Relaxed structures from a DFT study of a free-standing 1.31 nm diameter [111] nanowire of Au (Fm-3m); 55 atoms per repeat

They can include metastable forms, forms that only their symmetry keeps from distorting, and reference structures, such as a clean host or a free molecule. Many lattices were held, and may come from another functional.

A wire (55 Au atoms), relaxed in PBEsol:
55
Lattice="7.1486 0 0 0 23.2 0 0 -11.6 20.0918" pbc="T F F"
Au 0 5.8 4.437
Au 4.94 4.212 4.529
Au 2.209 7.388 4.529
Au 2.448 4.852 5.6
Au 4.7 6.747 5.6
Au 0.139 3.292 5.703
Au 7.009 8.308 5.703
Au 4.94 1.816 5.912
Au 2.209 9.784 5.912
Au 2.448 2.424 7.003
Au 4.7 9.176 7.003
Au 0 0.943 7.242
Au 0 5.8 7.206
Au 0 10.657 7.242
Au 4.723 4.203 7.28
Au 2.425 7.397 7.28
Au 4.7 1.476 8.644
Au 0 3.34 8.626
Au 2.362 4.959 8.589
Au 4.787 6.641 8.589
Au 0 8.26 8.626
Au 2.448 10.124 8.644
Au 2.209 0.228 8.663
Au 4.94 11.372 8.663
Au 7.009 0.785 10.046
Au 2.425 2.607 10.046
Au 4.787 4.118 10.046
Au 0 5.8 10.046
Au 2.362 7.482 10.046
Au 4.723 8.993 10.046
Au 0.139 10.815 10.046
Au 2.209 0.228 11.429
Au 4.7 1.476 11.448
Au 2.448 10.124 11.448
Au 4.94 11.372 11.429
Au 0 3.34 11.466
Au 2.362 4.959 11.503
Au 4.787 6.641 11.503
Au 0 8.26 11.466
Au 4.723 4.203 12.811
Au 2.425 7.397 12.811
Au 0 0.943 12.85
Au 0 5.8 12.886
Au 0 10.657 12.85
Au 2.448 2.424 13.089
Au 4.7 9.176 13.089
Au 4.94 1.816 14.179
Au 2.209 9.784 14.179
Au 0.139 3.292 14.389
Au 7.009 8.308 14.389
Au 2.448 4.853 14.491
Au 4.7 6.748 14.491
Au 4.94 4.212 15.563
Au 2.209 7.388 15.563
Au 0 5.8 15.654

A wire (55 Au atoms), relaxed in r2SCAN:
55
Lattice="7.1486 0 0 0 23.2 0 0 -11.6 20.0918" pbc="T F F"
Au 0 5.8 4.368
Au 4.952 4.179 4.452
Au 2.196 7.421 4.452
Au 2.457 4.832 5.508
Au 4.692 6.768 5.508
Au 0.171 3.234 5.601
Au 6.978 8.366 5.602
Au 4.952 1.766 5.845
Au 2.196 9.834 5.845
Au 2.457 2.354 6.938
Au 4.692 9.246 6.938
Au 0 0.883 7.207
Au 4.726 4.183 7.244
Au 0 5.8 7.167
Au 2.423 7.417 7.245
Au 0 10.717 7.207
Au 4.692 1.386 8.616
Au 0 3.307 8.607
Au 2.362 4.943 8.561
Au 4.787 6.657 8.561
Au 0 8.293 8.607
Au 2.457 10.214 8.615
Au 2.196 0.145 8.653
Au 4.952 11.455 8.653
Au 6.978 0.668 10.046
Au 2.423 2.565 10.046
Au 4.787 4.085 10.046
Au 0 5.8 10.046
Au 2.362 7.515 10.046
Au 4.726 9.035 10.046
Au 0.171 10.932 10.046
Au 2.196 0.145 11.439
Au 4.952 11.455 11.439
Au 4.692 1.386 11.476
Au 0 3.307 11.485
Au 2.362 4.943 11.531
Au 4.787 6.657 11.531
Au 0 8.293 11.485
Au 2.457 10.214 11.476
Au 4.726 4.183 12.847
Au 2.423 7.417 12.847
Au 0 0.883 12.885
Au 0 5.8 12.924
Au 0 10.717 12.885
Au 2.457 2.354 13.154
Au 4.692 9.246 13.154
Au 4.952 1.766 14.246
Au 2.196 9.834 14.246
Au 0.171 3.234 14.49
Au 6.978 8.366 14.49
Au 2.457 4.832 14.584
Au 4.692 6.768 14.584
Au 4.952 4.179 15.639
Au 2.196 7.421 15.64
Au 0 5.8 15.724
